Relaxed structures from a DFT study of the reaction PH3(g) → PH2* + H* (dissociative adsorption; PH2 goes to the Ge atom and H to the Sn atom) at the two atoms of one dimer (bare Ge and bare Sn) on otherwise H-covered Ge(001)-2×1

They can include metastable forms and reference structures, such as a clean host or a free molecule. Learned potentials proposed many of the starting structures, and made any amorphous part.

A slab (Ge111H49PSn), relaxed in r2SCAN+rVV10 with the first 64 atoms held:
162
Lattice="16.001 0 0 0 16.001 0 0 0 25" pbc="T T F"
H 2 0.829 6
H 6 0.829 6
H 10.001 0.829 6
H 14.001 0.829 6
H 2 3.171 6
H 6 3.171 6
H 10.001 3.171 6
H 14.001 3.171 6
H 2 4.829 6
H 6 4.829 6
H 10.001 4.829 6
H 14.001 4.829 6
H 2 7.171 6
H 6 7.171 6
H 10.001 7.171 6
H 14.001 7.171 6
H 2 8.83 6
H 6 8.83 6
H 10.001 8.83 6
H 14.001 8.83 6
H 2 11.172 6
H 6 11.172 6
H 10.001 11.172 6
H 14.001 11.172 6
H 2 12.83 6
H 6 12.83 6
H 10.001 12.83 6
H 14.001 12.83 6
H 2 15.172 6
H 6 15.172 6
H 10.001 15.172 6
H 14.001 15.172 6
Ge 2 2 7
Ge 6 2 7
Ge 10.001 2 7
Ge 14.001 2 7
Ge 2 6 7
Ge 6 6 7
Ge 10.001 6 7
Ge 14.001 6 7
Ge 2 10.001 7
Ge 6 10.001 7
Ge 10.001 10.001 7
Ge 14.001 10.001 7
Ge 2 14.001 7
Ge 6 14.001 7
Ge 10.001 14.001 7
Ge 14.001 14.001 7
Ge 0 2 8.414
Ge 4 2 8.414
Ge 8.001 2 8.414
Ge 12.001 2 8.414
Ge 0 6 8.414
Ge 4 6 8.414
Ge 8.001 6 8.414
Ge 12.001 6 8.414
Ge 0 10.001 8.414
Ge 4 10.001 8.414
Ge 8.001 10.001 8.414
Ge 12.001 10.001 8.414
Ge 0 14.001 8.414
Ge 4 14.001 8.414
Ge 8.001 14.001 8.414
Ge 12.001 14.001 8.414
Ge 4.031 0 9.823
Ge 7.968 0 9.82
Ge 12.033 0 9.821
Ge 15.969 0 9.82
Ge 4.028 3.999 9.82
Ge 7.977 4.003 9.827
Ge 12.032 4 9.824
Ge 15.965 4 9.821
Ge 4.027 8 9.82
Ge 7.978 8.001 9.823
Ge 12.036 8 9.826
Ge 15.96 8.001 9.825
Ge 4.028 12.002 9.82
Ge 7.978 11.998 9.827
Ge 12.032 12.001 9.824
Ge 15.966 12.001 9.822
Ge 1.999 0 11.149
Ge 9.999 0 11.144
Ge 1.997 3.998 11.147
Ge 1.995 8.001 11.146
Ge 1.997 12.002 11.147
Ge 10.007 4.01 11.165
Ge 10.006 8.001 11.158
Ge 10.008 11.991 11.164
Ge 6 0 11.319
Ge 14.003 0 11.317
Ge 5.998 3.992 11.311
Ge 13.999 4.003 11.321
Ge 6 8.001 11.308
Ge 13.999 8 11.335
Ge 5.998 12.009 11.311
Ge 14 11.997 11.321
Ge 1.997 2 12.512
Ge 10.003 1.997 12.51
Ge 1.99 6 12.508
Ge 10.046 6.013 12.54
Ge 1.992 10.001 12.51
Ge 10.047 9.988 12.54
Ge 1.997 14 12.512
Ge 10.003 14.004 12.51
Ge 6 1.999 12.782
Ge 13.997 1.998 12.777
Ge 5.985 5.998 12.762
Ge 13.971 5.992 12.794
Ge 5.985 10.003 12.762
Ge 13.973 10.009 12.793
Ge 6 14.002 12.782
Ge 13.996 14.002 12.777
Ge 8.106 5.968 14.037
Ge 8.107 10.034 14.036
Ge 0.113 1.999 14.07
Ge 3.881 1.997 14.07
Ge 8.12 1.997 14.069
Ge 11.883 1.991 14.07
Ge 0.103 5.995 14.061
Ge 3.876 5.994 14.064
Ge 11.895 6.074 14.15
Ge 11.897 9.927 14.149
Ge 0.104 10.005 14.062
Ge 3.877 10.005 14.066
Ge 0.113 14.001 14.07
Ge 3.881 14.002 14.07
Ge 8.119 14.005 14.069
Ge 11.882 14.01 14.069
Ge 8.873 8.001 15.198
Ge 0.749 0 15.331
Ge 3.244 -0.001 15.333
Ge 8.757 0 15.334
Ge 11.252 0 15.331
Ge 0.746 4.002 15.33
Ge 3.242 3.997 15.33
Ge 8.781 3.992 15.324
Ge 11.281 4.005 15.304
Ge 0.73 8 15.321
Ge 3.226 7.999 15.312
Ge 0.747 11.999 15.33
Ge 3.243 12.003 15.331
Ge 8.782 12.008 15.324
Ge 11.281 11.996 15.304
Sn 11.528 8.001 16.017
H 0.216 -0.001 16.775
H 3.782 0 16.775
H 8.215 0 16.775
H 11.783 0 16.776
H 0.216 4.001 16.774
H 3.786 4.007 16.771
H 8.222 4.007 16.763
H 11.769 3.965 16.766
H 0.215 7.999 16.771
H 3.764 7.998 16.762
H 0.216 11.999 16.775
H 3.786 11.996 16.773
H 8.224 11.991 16.763
H 11.769 12.038 16.765
H 6.047 8.019 16.875
P 7.441 8.014 17.103
H 7.563 6.936 18.001
H 7.569 9.106 17.984

A slab (Ge111H49PSn), relaxed in r2SCAN+rVV10 with the first 64 atoms held:
162
Lattice="16.001 0 0 0 16.001 0 0 0 25" pbc="T T F"
H 2 0.829 6
H 6 0.829 6
H 10.001 0.829 6
H 14.001 0.829 6
H 2 3.171 6
H 6 3.171 6
H 10.001 3.171 6
H 14.001 3.171 6
H 2 4.829 6
H 6 4.829 6
H 10.001 4.829 6
H 14.001 4.829 6
H 2 7.171 6
H 6 7.171 6
H 10.001 7.171 6
H 14.001 7.171 6
H 2 8.83 6
H 6 8.83 6
H 10.001 8.83 6
H 14.001 8.83 6
H 2 11.172 6
H 6 11.172 6
H 10.001 11.172 6
H 14.001 11.172 6
H 2 12.83 6
H 6 12.83 6
H 10.001 12.83 6
H 14.001 12.83 6
H 2 15.172 6
H 6 15.172 6
H 10.001 15.172 6
H 14.001 15.172 6
Ge 2 2 7
Ge 6 2 7
Ge 10.001 2 7
Ge 14.001 2 7
Ge 2 6 7
Ge 6 6 7
Ge 10.001 6 7
Ge 14.001 6 7
Ge 2 10.001 7
Ge 6 10.001 7
Ge 10.001 10.001 7
Ge 14.001 10.001 7
Ge 2 14.001 7
Ge 6 14.001 7
Ge 10.001 14.001 7
Ge 14.001 14.001 7
Ge 0 2 8.414
Ge 4 2 8.414
Ge 8.001 2 8.414
Ge 12.001 2 8.414
Ge 0 6 8.414
Ge 4 6 8.414
Ge 8.001 6 8.414
Ge 12.001 6 8.414
Ge 0 10.001 8.414
Ge 4 10.001 8.414
Ge 8.001 10.001 8.414
Ge 12.001 10.001 8.414
Ge 0 14.001 8.414
Ge 4 14.001 8.414
Ge 8.001 14.001 8.414
Ge 12.001 14.001 8.414
Ge 4.031 0 9.823
Ge 7.968 0 9.82
Ge 12.033 0 9.821
Ge 15.97 0 9.82
Ge 4.028 3.999 9.819
Ge 7.977 4.003 9.827
Ge 12.031 4 9.823
Ge 15.966 4 9.821
Ge 4.027 8 9.82
Ge 7.977 8.001 9.824
Ge 12.036 8 9.825
Ge 15.961 8.001 9.825
Ge 4.028 12.002 9.819
Ge 7.977 11.998 9.827
Ge 12.032 12.001 9.823
Ge 15.967 12.001 9.821
Ge 1.999 0 11.148
Ge 9.999 0 11.143
Ge 1.997 3.999 11.147
Ge 1.996 8.001 11.146
Ge 1.998 12.002 11.147
Ge 10.007 4.01 11.164
Ge 10.006 8 11.156
Ge 10.008 11.992 11.163
Ge 6 0 11.319
Ge 14.004 0 11.316
Ge 5.998 3.992 11.311
Ge 13.999 4.003 11.32
Ge 6 8.001 11.309
Ge 13.999 8 11.334
Ge 5.998 12.009 11.311
Ge 14.001 11.998 11.319
Ge 1.997 2 12.512
Ge 10.003 1.997 12.509
Ge 1.991 6 12.509
Ge 10.045 6.014 12.54
Ge 1.994 10.001 12.511
Ge 10.048 9.988 12.537
Ge 1.997 14.001 12.512
Ge 10.003 14.004 12.508
Ge 6.001 1.999 12.783
Ge 13.997 1.999 12.775
Ge 5.984 5.997 12.763
Ge 13.97 5.992 12.791
Ge 5.986 10.004 12.762
Ge 13.973 10.01 12.79
Ge 6.001 14.002 12.783
Ge 13.997 14.003 12.775
Ge 8.106 5.968 14.039
Ge 8.11 10.033 14.034
Ge 0.112 1.999 14.069
Ge 3.881 1.997 14.069
Ge 8.12 1.998 14.069
Ge 11.883 1.991 14.067
Ge 0.101 5.994 14.058
Ge 3.876 5.994 14.068
Ge 11.895 6.075 14.148
Ge 11.898 9.927 14.146
Ge 0.103 10.007 14.059
Ge 3.879 10.004 14.07
Ge 0.113 14.001 14.069
Ge 3.881 14.002 14.07
Ge 8.121 14.004 14.069
Ge 11.884 14.01 14.067
Ge 8.871 8 15.2
Ge 0.749 0 15.33
Ge 3.244 -0.001 15.332
Ge 8.758 0 15.334
Ge 11.254 0 15.329
Ge 0.744 4.002 15.328
Ge 3.24 3.996 15.33
Ge 8.784 3.993 15.325
Ge 11.283 4.005 15.303
Ge 0.722 8 15.317
Ge 3.217 7.998 15.314
Ge 0.745 11.999 15.329
Ge 3.241 12.004 15.331
Ge 8.785 12.007 15.321
Ge 11.284 11.996 15.301
Sn 11.529 8.004 16.015
H 0.216 -0.001 16.774
H 3.781 0 16.775
H 8.217 -0.001 16.775
H 11.786 0 16.773
H 0.215 4.002 16.773
H 3.78 4.004 16.773
H 8.227 4.009 16.764
H 11.775 3.962 16.763
H 0.21 7.999 16.769
H 3.739 7.999 16.771
H 6.02 8.02 16.811
H 0.216 11.998 16.774
H 3.78 12 16.775
H 8.229 11.988 16.761
H 11.774 12.038 16.761
P 7.407 8.048 17.076
H 7.491 9.175 17.916
H 7.52 7.007 18.018

A slab (Ge111H49PSn), relaxed in r2SCAN+rVV10 with the first 64 atoms held:
162
Lattice="16.001 0 0 0 16.001 0 0 0 25" pbc="T T F"
H 2 0.829 6
H 6 0.829 6
H 10.001 0.829 6
H 14.001 0.829 6
H 2 3.171 6
H 6 3.171 6
H 10.001 3.171 6
H 14.001 3.171 6
H 2 4.829 6
H 6 4.829 6
H 10.001 4.829 6
H 14.001 4.829 6
H 2 7.171 6
H 6 7.171 6
H 10.001 7.171 6
H 14.001 7.171 6
H 2 8.83 6
H 6 8.83 6
H 10.001 8.83 6
H 14.001 8.83 6
H 2 11.172 6
H 6 11.172 6
H 10.001 11.172 6
H 14.001 11.172 6
H 2 12.83 6
H 6 12.83 6
H 10.001 12.83 6
H 14.001 12.83 6
H 2 15.172 6
H 6 15.172 6
H 10.001 15.172 6
H 14.001 15.172 6
Ge 2 2 7
Ge 6 2 7
Ge 10.001 2 7
Ge 14.001 2 7
Ge 2 6 7
Ge 6 6 7
Ge 10.001 6 7
Ge 14.001 6 7
Ge 2 10.001 7
Ge 6 10.001 7
Ge 10.001 10.001 7
Ge 14.001 10.001 7
Ge 2 14.001 7
Ge 6 14.001 7
Ge 10.001 14.001 7
Ge 14.001 14.001 7
Ge 0 2 8.414
Ge 4 2 8.414
Ge 8.001 2 8.414
Ge 12.001 2 8.414
Ge 0 6 8.414
Ge 4 6 8.414
Ge 8.001 6 8.414
Ge 12.001 6 8.414
Ge 0 10.001 8.414
Ge 4 10.001 8.414
Ge 8.001 10.001 8.414
Ge 12.001 10.001 8.414
Ge 0 14.001 8.414
Ge 4 14.001 8.414
Ge 8.001 14.001 8.414
Ge 12.001 14.001 8.414
Ge 4.031 0 9.821
Ge 7.964 0 9.819
Ge 12.029 0 9.822
Ge 15.969 0 9.822
Ge 4.035 4 9.822
Ge 7.966 4 9.822
Ge 12.023 4.002 9.827
Ge 15.974 3.998 9.818
Ge 4.041 8 9.823
Ge 7.971 8.001 9.83
Ge 12.027 8.001 9.822
Ge 15.973 8.001 9.823
Ge 4.036 12 9.823
Ge 7.967 12.001 9.822
Ge 12.024 11.999 9.827
Ge 15.974 12.003 9.819
Ge 2 0 11.148
Ge 9.994 0 11.144
Ge 2.003 3.999 11.147
Ge 2.006 8.001 11.146
Ge 2.003 12.001 11.147
Ge 9.99 4.007 11.16
Ge 10.006 8.001 11.162
Ge 9.991 11.994 11.161
Ge 5.997 0 11.318
Ge 14 0 11.318
Ge 6.001 4.006 11.323
Ge 14.004 3.99 11.308
Ge 6.001 8.001 11.331
Ge 13.998 8.001 11.313
Ge 6.002 11.995 11.323
Ge 14.004 12.011 11.309
Ge 2 2 12.512
Ge 9.99 1.997 12.509
Ge 2.011 6 12.509
Ge 9.969 6.006 12.539
Ge 2.011 10.001 12.51
Ge 9.972 9.995 12.54
Ge 2.001 14.001 12.512
Ge 9.991 14.004 12.51
Ge 6.001 2.001 12.776
Ge 13.998 1.997 12.782
Ge 6.031 5.998 12.794
Ge 14.02 5.991 12.76
Ge 6.033 10.002 12.795
Ge 14.022 10.009 12.763
Ge 6.002 14 12.776
Ge 13.999 14.004 12.783
Ge 11.911 5.909 14.044
Ge 11.913 10.096 14.048
Ge 0.117 1.998 14.07
Ge 3.885 2 14.069
Ge 8.112 2.008 14.073
Ge 11.876 1.979 14.064
Ge 0.125 5.994 14.064
Ge 3.898 5.998 14.063
Ge 8.113 6.118 14.147
Ge 8.116 9.883 14.149
Ge 0.126 10.007 14.067
Ge 3.899 10.002 14.063
Ge 0.117 14.003 14.07
Ge 3.885 14.001 14.068
Ge 8.112 13.993 14.073
Ge 11.876 14.023 14.065
Ge 0.755 0 15.332
Ge 3.25 0 15.33
Ge 8.739 0 15.33
Ge 11.234 0.001 15.333
Ge 0.759 3.998 15.33
Ge 3.255 4.003 15.329
Ge 8.717 4.033 15.312
Ge 11.216 3.956 15.322
Ge 0.769 8 15.315
Ge 3.266 8 15.324
Sn 10.963 8.003 15.311
Ge 0.761 12.005 15.33
Ge 3.256 11.998 15.328
Ge 8.718 11.969 15.313
Ge 11.216 12.048 15.325
Ge 8.279 7.998 15.833
H 0.218 -0.001 16.775
H 3.783 0 16.774
H 8.211 0 16.777
H 11.779 0.002 16.772
H 0.217 4.007 16.772
H 3.783 4.001 16.774
H 8.232 3.978 16.774
H 11.776 3.982 16.76
H 0.234 7.999 16.766
H 3.781 8.001 16.774
H 0.221 11.996 16.773
H 3.785 12.002 16.774
H 8.231 12.024 16.775
H 11.778 12.021 16.762
H 13.922 7.996 17.245
P 12.535 7.901 17.486
H 12.512 6.731 18.272
H 12.399 8.868 18.502
